Relaxed crystal structures

MnH6C2P2O6 (P-1), relaxed in r2SCAN:
{"group": "P-1", "cell": {"a": 5.498, "b": 7.707, "c": 8.089, "alpha": 82.9, "beta": 75.35, "gamma": 80.26}, "sites": [["Mn", "2i", 0.204, 0.2976, 0.492], ["H", "2i", 0.0239, 0.8482, 0.7257], ["H", "2i", 0.181, 0.3328, 0.942], ["H", "2i", 0.2567, 0.5, 0.0438], ["H", "2i", 0.2182, 0.9824, 0.0244], ["H", "2i", 0.292, 0.6435, 0.326], ["H", "2i", 0.4653, 0.8064, -0.0004], ["C", "2i", 0.1415, 0.4737, 0.9601], ["C", "2i", 0.4073, 0.9372, 0.0472], ["P", "2i", 0.2411, 0.5867, 0.7511], ["P", "2i", 0.369, 0.9124, 0.2765], ["O", "2i", 0.0894, 0.5357, 0.6351], ["O", "2i", 0.1716, 0.7899, 0.7737], ["O", "2i", 0.1864, 0.7632, 0.3358], ["O", "2i", 0.2195, 0.0822, 0.3478], ["O", "2i", 0.3845, 0.156, 0.6744], ["O", "2i", 0.4713, 0.4513, 0.3106]]}

CuNi2Mn3(PO4)6 (R3), relaxed in r2SCAN:
{"group": "R3", "cell": {"a": 8.399, "c": 20.072}, "sites": [["Cu", "3a", 0, 0, 0.0026], ["Ni", "3a", 0, 0, 0.1419], ["Ni", "3a", 0, 0, 0.6419], ["Mn", "3a", 0, 0, 0.2837], ["Mn", "3a", 0, 0, 0.5014], ["Mn", "3a", 0, 0, 0.7845], ["P", "9b", 0.0014, 0.2934, 0.8944], ["P", "9b", 0.0432, 0.6641, 0.0608], ["O", "9b", 0.0051, 0.1922, 0.8315], ["O", "9b", 0.0041, 0.8105, 0.3298], ["O", "9b", 0.0007, 0.1714, 0.5642], ["O", "9b", 0.0329, 0.8372, 0.0727], ["O", "9b", 0.1328, 0.4567, 0.6252], ["O", "9b", 0.1337, 0.6351, 0.1215], ["O", "9b", 0.1777, 0.4861, 0.8855], ["O", "9b", 0.1722, 0.684, 0.3858]]}

LiMn2(PO4)(P2O7) (C2), relaxed in r2SCAN:
{"group": "C2", "cell": {"a": 11.901, "b": 8.39, "c": 8.607, "beta": 111.71}, "sites": [["Li", "4c", 0.1644, 0.1135, 0.3368], ["Mn", "4c", 0.1164, 0.4791, 0.2862], ["Mn", "4c", 0.1284, 0.9914, 0.7955], ["P", "2a", 0, 0.1905, 0], ["P", "2b", 0, 0.2675, 0.5], ["P", "4c", 0.1082, 0.6774, 0.9671], ["P", "4c", 0.1142, 0.7994, 0.4728], ["O", "2a", 0, 0.7652, 0], ["O", "2b", 0, 0.724, 0.5], ["O", "4c", 0.0536, 0.5675, 0.8204], ["O", "4c", 0.0725, 0.1679, 0.6517], ["O", "4c", 0.0747, 0.2836, 0.1574], ["O", "4c", 0.0712, 0.9142, 0.3284], ["O", "4c", 0.0946, 0.0855, 0.9674], ["O", "4c", 0.0942, 0.3703, 0.4616], ["O", "4c", 0.1782, 0.5854, 0.1306], ["O", "4c", 0.1885, 0.8843, 0.6376], ["O", "4c", 0.1848, 0.8093, 0.938], ["O", "4c", 0.1862, 0.6555, 0.4531]]}

NaMn2(PO4)(P2O7) (C2/c), relaxed in r2SCAN:
{"group": "C2/c", "cell": {"a": 11.765, "b": 8.447, "c": 8.542, "beta": 112.07}, "sites": [["Na", "4c", 0.25, 0.25, 0], ["Mn", "8f", 0.1207, 0.2432, 0.5437], ["P", "4e", 0, 0.9676, 0.25], ["P", "8f", 0.113, 0.4418, 0.2205], ["O", "4e", 0, 0.5207, 0.25], ["O", "8f", 0.067, 0.3352, 0.0683], ["O", "8f", 0.0696, 0.0635, 0.4071], ["O", "8f", 0.0985, 0.1407, 0.7258], ["O", "8f", 0.183, 0.3515, 0.3852], ["O", "8f", 0.1872, 0.4164, 0.7026]]}

CuMn2(PO4)3 (P-1), relaxed in r2SCAN:
{"group": "P-1", "cell": {"a": 8.087, "b": 8.36, "c": 8.356, "alpha": 60.62, "beta": 87.54, "gamma": 60.99}, "sites": [["Cu", "1a", 0, 0, 0], ["Cu", "1f", 0.5, 0, 0.5], ["Mn", "2i", 0.0652, 0.2931, 0.3514], ["Mn", "2i", 0.4289, 0.7165, 0.1407], ["P", "2i", 0.2412, 0.202, 0.0432], ["P", "2i", 0.2719, 0.4708, 0.4748], ["P", "2i", 0.2585, 0.7741, 0.7601], ["O", "2i", 0.0675, 0.3993, 0.8829], ["O", "2i", 0.0876, 0.6266, 0.4975], ["O", "2i", 0.0553, 0.8324, 0.6905], ["O", "2i", 0.2238, 0.0027, 0.0887], ["O", "2i", 0.2368, 0.8293, 0.9185], ["O", "2i", 0.2801, 0.6096, 0.2712], ["O", "2i", 0.2553, 0.1965, 0.2294], ["O", "2i", 0.2681, 0.2847, 0.4808], ["O", "2i", 0.3221, 0.9062, 0.6014], ["O", "2i", 0.4403, 0.1603, 0.0054], ["O", "2i", 0.4527, 0.3547, 0.631], ["O", "2i", 0.402, 0.5296, 0.8558]]}

Li2MnV(PO4)2 (P21/m), relaxed in r2SCAN:
{"group": "P2_1/m", "cell": {"a": 4.707, "b": 6.052, "c": 10.366, "beta": 90.11}, "sites": [["Li", "2a", 0, 0, 0], ["Li", "2d", 0.5, 0, 0.5], ["Mn", "2e", 0.0251, 0.25, 0.7229], ["V", "2e", 0.4781, 0.25, 0.2235], ["P", "2e", 0.5879, 0.25, 0.9115], ["P", "2e", 0.9109, 0.25, 0.4069], ["O", "2e", 0.2347, 0.25, 0.4033], ["O", "2e", 0.2644, 0.25, 0.9065], ["O", "2e", 0.7113, 0.25, 0.0494], ["O", "2e", 0.7909, 0.25, 0.545], ["O", "4f", 0.2255, 0.5476, 0.663], ["O", "4f", 0.2779, 0.5473, 0.1585]]}
